Relaxed surfaces of FeAl2Rh (P4/nmm)

Miller indices refer to the conventional cell with roughly a = 2.9 Å, c = 12.1 Å. A slab's termination, or an adsorbate's site, needn't be the most stable one. Unless it was free, the lattice is the bulk crystal's, which may come from another functional.

A (001) slab (4 Al, 2 Fe and 2 Rh atoms, net moment 4.4 μB), relaxed in r2SCAN:
8
Lattice="3.049 0 0 0 3.049 0 0 0 24.0711" pbc="T T F"
Al 2.287 2.287 7.218
Rh 0.762 0.762 8.437
Al 2.287 2.287 10.034
Fe 0.762 0.762 11.431
Fe 2.287 2.287 12.64
Al 0.762 0.762 14.037
Rh 2.287 2.287 15.634
Al 0.762 0.762 16.853
